Relaxed structures from a DFT study of the step BCl3(g) → BCl2* + Cl* (at the two atoms of one dimer (bare Si and bare Si)) on otherwise H-covered Si(001)-2×1

They can include metastable forms, forms that only their symmetry keeps from distorting, and reference structures, such as a clean host or a free molecule. Many lattices were held, and may come from another functional. Learned potentials proposed many of the starting structures, and made any amorphous part.

A slab (1 B, 3 Cl, 46 H and 112 Si atoms), relaxed in r2SCAN+rVV10 with the first 64 atoms held:
162
Lattice="15.3748 0 0 0 15.3748 0 0 0 22" pbc="T T F"
H 1.922 0.789 4.75
H 5.766 0.789 4.75
H 9.609 0.789 4.75
H 13.453 0.789 4.75
H 1.922 3.055 4.75
H 5.766 3.055 4.75
H 9.609 3.055 4.75
H 13.453 3.055 4.75
H 1.922 4.633 4.75
H 5.766 4.633 4.75
H 9.609 4.633 4.75
H 13.453 4.633 4.75
H 1.922 6.899 4.75
H 5.766 6.899 4.75
H 9.609 6.899 4.75
H 13.453 6.899 4.75
H 1.922 8.476 4.75
H 5.766 8.476 4.75
H 9.609 8.476 4.75
H 13.453 8.476 4.75
H 1.922 10.742 4.75
H 5.766 10.742 4.75
H 9.609 10.742 4.75
H 13.453 10.742 4.75
H 1.922 12.32 4.75
H 5.766 12.32 4.75
H 9.609 12.32 4.75
H 13.453 12.32 4.75
H 1.922 14.586 4.75
H 5.766 14.586 4.75
H 9.609 14.586 4.75
H 13.453 14.586 4.75
Si 1.922 1.922 5.718
Si 5.766 1.922 5.718
Si 9.609 1.922 5.718
Si 13.453 1.922 5.718
Si 1.922 5.766 5.718
Si 5.766 5.766 5.718
Si 9.609 5.766 5.718
Si 13.453 5.766 5.718
Si 1.922 9.609 5.718
Si 5.766 9.609 5.718
Si 9.609 9.609 5.718
Si 13.453 9.609 5.718
Si 1.922 13.453 5.718
Si 5.766 13.453 5.718
Si 9.609 13.453 5.718
Si 13.453 13.453 5.718
Si 0 1.922 7.077
Si 3.844 1.922 7.077
Si 7.687 1.922 7.077
Si 11.531 1.922 7.077
Si 0 5.766 7.077
Si 3.844 5.766 7.077
Si 7.687 5.766 7.077
Si 11.531 5.766 7.077
Si 0 9.609 7.077
Si 3.844 9.609 7.077
Si 7.687 9.609 7.077
Si 11.531 9.609 7.077
Si 0 13.453 7.077
Si 3.844 13.453 7.077
Si 7.687 13.453 7.077
Si 11.531 13.453 7.077
Si 3.876 0 8.434
Si 7.653 0 8.433
Si 11.564 0 8.434
Si 15.342 0 8.433
Si 3.875 3.843 8.432
Si 7.653 3.844 8.432
Si 11.564 3.844 8.434
Si 15.341 3.844 8.434
Si 3.875 7.687 8.433
Si 7.655 7.687 8.433
Si 11.566 7.687 8.433
Si 15.343 7.687 8.434
Si 3.875 11.531 8.432
Si 7.653 11.532 8.431
Si 11.565 11.531 8.433
Si 15.343 11.531 8.433
Si 1.921 -0.001 9.707
Si 9.608 0 9.705
Si 1.921 3.843 9.706
Si 9.609 3.843 9.705
Si 1.922 7.687 9.708
Si 9.611 7.687 9.703
Si 1.921 11.529 9.708
Si 9.608 11.534 9.701
Si 5.766 0 9.875
Si 13.454 0 9.873
Si 5.764 3.84 9.87
Si 13.452 3.845 9.876
Si 5.765 7.687 9.872
Si 13.454 7.688 9.875
Si 5.764 11.533 9.871
Si 13.455 11.531 9.874
Si 1.921 1.921 11.02
Si 9.607 1.922 11.018
Si 1.923 5.764 11.02
Si 9.611 5.767 11.019
Si 1.921 9.608 11.024
Si 9.616 9.611 11.011
Si 1.921 13.452 11.021
Si 9.608 13.454 11.019
Si 5.766 1.921 11.276
Si 13.454 1.922 11.274
Si 5.76 5.761 11.268
Si 13.456 5.768 11.281
Si 5.76 9.611 11.268
Si 13.46 9.61 11.276
Si 5.765 13.452 11.276
Si 13.454 13.453 11.275
Si 0.11 1.921 12.514
Si 3.733 1.921 12.513
Si 7.798 1.923 12.515
Si 11.42 1.923 12.506
Si 7.791 5.747 12.502
Si 0.114 5.765 12.517
Si 3.735 5.762 12.513
Si 11.42 5.762 12.518
Si 0.112 9.605 12.522
Si 3.736 9.61 12.514
Si 7.796 9.622 12.494
Si 11.426 9.618 12.503
Si 0.11 13.451 12.515
Si 3.733 13.451 12.513
Si 7.797 13.45 12.512
Si 11.421 13.455 12.51
Si 0.719 -0.001 13.731
Si 3.126 -0.001 13.73
Si 8.406 -0.001 13.73
Si 10.814 0.002 13.727
Si 0.719 3.842 13.732
Si 3.127 3.842 13.732
Si 8.409 3.841 13.741
Si 10.817 3.837 13.736
Si 0.733 7.683 13.735
Si 3.138 7.685 13.73
Si 8.396 7.685 13.687
Si 10.814 7.707 13.727
Si 0.718 11.53 13.735
Si 3.127 11.53 13.733
Si 8.408 11.529 13.731
Si 10.815 11.534 13.729
H 0.185 -0.001 15.124
H 3.661 0 15.123
H 11.35 0.004 15.12
H 0.184 3.842 15.125
H 3.663 3.843 15.124
H 7.868 3.849 15.13
H 11.365 3.81 15.122
H 0.222 7.67 15.135
H 3.672 7.685 15.123
H 0.184 11.532 15.129
H 3.663 11.531 15.125
H 7.868 11.52 15.121
H 11.345 11.541 15.123
H 7.873 15.373 15.124
Cl 7.592 7.71 15.608
B 11.557 7.651 15.587
Cl 12.851 8.736 16.052
Cl 10.963 6.499 16.755

A slab (1 B, 3 Cl, 46 H and 112 Si atoms), relaxed in rev-vdW-DF2 with the first 64 atoms held:
162
Lattice="15.3748 0 0 0 15.3748 0 0 0 22" pbc="T T F"
H 1.922 0.789 4.75
H 5.766 0.789 4.75
H 9.609 0.789 4.75
H 13.453 0.789 4.75
H 1.922 3.055 4.75
H 5.766 3.055 4.75
H 9.609 3.055 4.75
H 13.453 3.055 4.75
H 1.922 4.633 4.75
H 5.766 4.633 4.75
H 9.609 4.633 4.75
H 13.453 4.633 4.75
H 1.922 6.899 4.75
H 5.766 6.899 4.75
H 9.609 6.899 4.75
H 13.453 6.899 4.75
H 1.922 8.476 4.75
H 5.766 8.476 4.75
H 9.609 8.476 4.75
H 13.453 8.476 4.75
H 1.922 10.742 4.75
H 5.766 10.742 4.75
H 9.609 10.742 4.75
H 13.453 10.742 4.75
H 1.922 12.32 4.75
H 5.766 12.32 4.75
H 9.609 12.32 4.75
H 13.453 12.32 4.75
H 1.922 14.586 4.75
H 5.766 14.586 4.75
H 9.609 14.586 4.75
H 13.453 14.586 4.75
Si 1.922 1.922 5.718
Si 5.766 1.922 5.718
Si 9.609 1.922 5.718
Si 13.453 1.922 5.718
Si 1.922 5.766 5.718
Si 5.766 5.766 5.718
Si 9.609 5.766 5.718
Si 13.453 5.766 5.718
Si 1.922 9.609 5.718
Si 5.766 9.609 5.718
Si 9.609 9.609 5.718
Si 13.453 9.609 5.718
Si 1.922 13.453 5.718
Si 5.766 13.453 5.718
Si 9.609 13.453 5.718
Si 13.453 13.453 5.718
Si 0 1.922 7.077
Si 3.844 1.922 7.077
Si 7.687 1.922 7.077
Si 11.531 1.922 7.077
Si 0 5.766 7.077
Si 3.844 5.766 7.077
Si 7.687 5.766 7.077
Si 11.531 5.766 7.077
Si 0 9.609 7.077
Si 3.844 9.609 7.077
Si 7.687 9.609 7.077
Si 11.531 9.609 7.077
Si 0 13.453 7.077
Si 3.844 13.453 7.077
Si 7.687 13.453 7.077
Si 11.531 13.453 7.077
Si 3.876 0 8.445
Si 7.653 0 8.444
Si 11.564 0 8.445
Si 15.343 0 8.444
Si 3.874 3.843 8.443
Si 7.653 3.844 8.443
Si 11.565 3.844 8.445
Si 15.341 3.844 8.445
Si 3.875 7.687 8.444
Si 7.655 7.687 8.444
Si 11.567 7.687 8.444
Si 15.343 7.687 8.445
Si 3.874 11.531 8.444
Si 7.653 11.532 8.442
Si 11.566 11.531 8.444
Si 15.343 11.531 8.444
Si 1.922 -0.001 9.729
Si 9.608 0 9.726
Si 1.921 3.843 9.728
Si 9.609 3.842 9.726
Si 1.922 7.688 9.731
Si 9.611 7.688 9.725
Si 1.921 11.529 9.73
Si 9.609 11.534 9.723
Si 5.765 -0.001 9.894
Si 13.454 -0.001 9.893
Si 5.763 3.839 9.889
Si 13.452 3.846 9.897
Si 5.766 7.686 9.891
Si 13.455 7.688 9.895
Si 5.764 11.534 9.889
Si 13.456 11.531 9.894
Si 9.617 9.612 11.044
Si 1.922 1.921 11.053
Si 9.606 1.921 11.051
Si 1.923 5.764 11.054
Si 9.611 5.766 11.051
Si 1.922 9.608 11.058
Si 1.921 13.452 11.054
Si 9.609 13.453 11.052
Si 5.765 1.921 11.304
Si 13.455 1.922 11.301
Si 5.759 5.76 11.294
Si 13.457 5.769 11.31
Si 5.76 9.611 11.294
Si 13.461 9.61 11.305
Si 5.765 13.452 11.303
Si 13.454 13.453 11.303
Si 11.423 1.922 12.546
Si 7.787 5.743 12.542
Si 7.792 9.623 12.534
Si 11.429 9.618 12.544
Si 0.108 1.92 12.555
Si 3.736 1.921 12.554
Si 7.795 1.922 12.556
Si 0.112 5.765 12.559
Si 3.739 5.762 12.554
Si 11.423 5.762 12.559
Si 0.11 9.604 12.565
Si 3.74 9.609 12.555
Si 0.108 13.45 12.556
Si 7.795 13.45 12.553
Si 3.736 13.451 12.554
Si 11.423 13.455 12.552
Si 8.393 7.683 13.733
Si 3.131 -0.001 13.784
Si 10.818 0.003 13.781
Si 0.715 3.841 13.787
Si 3.132 3.842 13.786
Si 8.405 3.839 13.795
Si 10.821 3.837 13.789
Si 0.733 7.682 13.79
Si 3.147 7.685 13.785
Si 10.819 7.707 13.783
Si 0.715 11.529 13.79
Si 3.133 11.53 13.787
Si 8.403 11.529 13.787
Si 10.819 11.534 13.784
Si 0.714 15.373 13.785
Si 8.401 15.373 13.783
H 0.168 -0.001 15.188
H 3.677 0 15.187
H 11.366 0.005 15.183
H 0.167 3.842 15.189
H 3.68 3.842 15.188
H 7.851 3.847 15.194
H 11.381 3.809 15.185
H 0.209 7.668 15.199
H 3.695 7.684 15.186
H 0.169 11.531 15.193
H 3.681 11.532 15.189
H 7.851 11.52 15.186
H 11.36 11.542 15.187
H 7.856 15.373 15.187
B 11.571 7.651 15.644
Cl 7.566 7.705 15.665
Cl 12.867 8.747 16.107
Cl 10.981 6.496 16.821

A slab (1 B, 3 Cl, 46 H and 112 Si atoms), relaxed in PBEsol with the first 64 atoms held:
162
Lattice="15.3748 0 0 0 15.3748 0 0 0 22" pbc="T T F"
H 1.922 0.789 4.75
H 5.766 0.789 4.75
H 9.609 0.789 4.75
H 13.453 0.789 4.75
H 1.922 3.055 4.75
H 5.766 3.055 4.75
H 9.609 3.055 4.75
H 13.453 3.055 4.75
H 1.922 4.633 4.75
H 5.766 4.633 4.75
H 9.609 4.633 4.75
H 13.453 4.633 4.75
H 1.922 6.899 4.75
H 5.766 6.899 4.75
H 9.609 6.899 4.75
H 13.453 6.899 4.75
H 1.922 8.476 4.75
H 5.766 8.476 4.75
H 9.609 8.476 4.75
H 13.453 8.476 4.75
H 1.922 10.742 4.75
H 5.766 10.742 4.75
H 9.609 10.742 4.75
H 13.453 10.742 4.75
H 1.922 12.32 4.75
H 5.766 12.32 4.75
H 9.609 12.32 4.75
H 13.453 12.32 4.75
H 1.922 14.586 4.75
H 5.766 14.586 4.75
H 9.609 14.586 4.75
H 13.453 14.586 4.75
Si 1.922 1.922 5.718
Si 5.766 1.922 5.718
Si 9.609 1.922 5.718
Si 13.453 1.922 5.718
Si 1.922 5.766 5.718
Si 5.766 5.766 5.718
Si 9.609 5.766 5.718
Si 13.453 5.766 5.718
Si 1.922 9.609 5.718
Si 5.766 9.609 5.718
Si 9.609 9.609 5.718
Si 13.453 9.609 5.718
Si 1.922 13.453 5.718
Si 5.766 13.453 5.718
Si 9.609 13.453 5.718
Si 13.453 13.453 5.718
Si 0 1.922 7.077
Si 3.844 1.922 7.077
Si 7.687 1.922 7.077
Si 11.531 1.922 7.077
Si 0 5.766 7.077
Si 3.844 5.766 7.077
Si 7.687 5.766 7.077
Si 11.531 5.766 7.077
Si 0 9.609 7.077
Si 3.844 9.609 7.077
Si 7.687 9.609 7.077
Si 11.531 9.609 7.077
Si 0 13.453 7.077
Si 3.844 13.453 7.077
Si 7.687 13.453 7.077
Si 11.531 13.453 7.077
Si 3.878 0 8.433
Si 7.652 0 8.433
Si 11.566 0 8.433
Si 15.34 0 8.433
Si 3.876 3.843 8.432
Si 7.652 3.844 8.433
Si 11.566 3.844 8.434
Si 15.339 3.844 8.434
Si 3.878 7.687 8.433
Si 7.653 7.687 8.433
Si 11.568 7.687 8.432
Si 15.341 7.687 8.433
Si 3.877 11.531 8.432
Si 7.652 11.531 8.432
Si 11.566 11.531 8.433
Si 15.341 11.531 8.433
Si 1.922 -0.001 9.705
Si 9.608 0 9.704
Si 1.921 3.843 9.705
Si 9.608 3.844 9.706
Si 1.922 7.688 9.706
Si 9.611 7.688 9.703
Si 1.922 11.53 9.706
Si 9.609 11.532 9.703
Si 5.766 -0.001 9.875
Si 13.454 0 9.874
Si 5.764 3.84 9.872
Si 13.452 3.846 9.878
Si 5.766 7.687 9.873
Si 13.454 7.688 9.876
Si 5.765 11.533 9.873
Si 13.455 11.532 9.875
Si 1.922 1.921 11.021
Si 9.607 1.921 11.02
Si 1.922 5.765 11.021
Si 9.61 5.769 11.022
Si 1.923 9.609 11.023
Si 9.618 9.608 11.017
Si 1.922 13.452 11.021
Si 9.609 13.453 11.021
Si 5.765 1.921 11.275
Si 13.454 1.922 11.274
Si 5.759 5.762 11.268
Si 13.455 5.769 11.28
Si 5.761 9.61 11.269
Si 13.46 9.61 11.274
Si 5.766 13.452 11.275
Si 13.454 13.453 11.274
Si 0.109 1.921 12.512
Si 3.735 1.921 12.511
Si 7.796 1.921 12.512
Si 11.422 1.923 12.505
Si 7.788 5.747 12.504
Si 0.112 5.765 12.514
Si 3.735 5.764 12.512
Si 11.42 5.765 12.518
Si 0.112 9.607 12.517
Si 3.737 9.609 12.512
Si 7.796 9.62 12.497
Si 11.43 9.615 12.507
Si 7.796 13.45 12.511
Si 0.11 13.451 12.512
Si 3.735 13.452 12.511
Si 11.423 13.455 12.509
Si 0.723 -0.001 13.725
Si 3.123 -0.001 13.725
Si 10.81 0.002 13.722
Si 0.723 3.842 13.726
Si 3.123 3.842 13.726
Si 8.412 3.838 13.733
Si 10.812 3.839 13.73
Si 0.732 7.685 13.728
Si 3.131 7.686 13.726
Si 8.403 7.683 13.691
Si 10.818 7.706 13.737
Si 0.723 11.53 13.727
Si 3.124 11.531 13.727
Si 8.414 11.53 13.727
Si 10.813 11.534 13.725
Si 8.41 15.373 13.724
H 0.19 -0.001 15.134
H 3.656 0 15.134
H 11.344 0.004 15.131
H 0.189 3.842 15.135
H 3.657 3.843 15.134
H 7.872 3.845 15.138
H 11.353 3.818 15.134
H 0.208 7.679 15.139
H 3.666 7.686 15.133
H 0.191 11.531 15.136
H 3.658 11.532 15.135
H 7.875 11.521 15.133
H 11.343 11.538 15.134
H 7.878 15.373 15.134
B 11.551 7.633 15.603
Cl 7.609 7.707 15.62
Cl 12.835 8.716 16.092
Cl 10.955 6.465 16.751
